Relaxed structures from a DFT study of the gas-phase oxidative addition Ru(CO)3 + CH3CH2I → Ru(C2H5)I(CO)3

They can include metastable forms and fragments. Learned potentials proposed many of the starting structures.

A free molecule (3 C, 3 O and 1 Ru atoms, singlet), relaxed in ωB97X-D3(BJ):
7
pbc="F F F"
Ru -0.696 0.058 -0.487
C 0.893 0.784 -0.014
O 1.897 1.268 0.267
C 0.255 -1.33 -1.429
O 0.843 -2.231 -1.818
C -1.424 0.631 1.203
O -1.768 0.82 2.278

A free molecule (3 C, 3 O and 1 Ru atoms, triplet), relaxed in ωB97X-D3(BJ):
7
pbc="F F F"
Ru 0.096 -0.043 0.513
C -0.248 0.111 -1.347
O -0.453 0.202 -2.469
C 0.923 1.722 0.795
O 1.389 2.762 0.864
C -0.631 -1.852 0.79
O -1.076 -2.902 0.854

A free molecule (5 C, 5 H, 1 I, 3 O and 1 Ru atoms, singlet), relaxed in ωB97X-D3(BJ):
15
pbc="F F F"
Ru 0.46 -1.051 -0.241
C -0.393 0.862 -0.278
H -1.367 0.839 -0.792
H 0.244 1.555 -0.848
C -0.553 1.335 1.161
H 0.412 1.388 1.686
H -1.205 0.666 1.744
H -1.003 2.344 1.181
C 2.233 -0.218 -0.205
O 3.238 0.305 -0.17
C 0.358 -0.982 -2.099
O 0.307 -0.966 -3.242
C -1.339 -1.808 -0.068
O -2.395 -2.203 0.045
I 1.003 -2.065 2.125

The reactants' complex (5 C, 5 H, 1 I, 3 O and 1 Ru atoms, singlet), relaxed in ωB97X-D3(BJ):
15
pbc="F F F"
Ru 1.15 -1.203 -0.223
C 0.904 -0.24 1.392
O 0.954 0.408 2.341
C 2.591 -1.598 -1.411
O 3.576 -1.723 -1.986
C 1.52 -2.743 0.751
O 1.697 -3.715 1.334
C -2.202 1.018 0.11
H -1.815 0.143 0.654
H -2.898 0.666 -0.665
H -2.763 1.644 0.823
C -1.069 1.828 -0.487
H -0.368 2.204 0.269
H -1.416 2.665 -1.107
I 0.138 0.647 -1.794
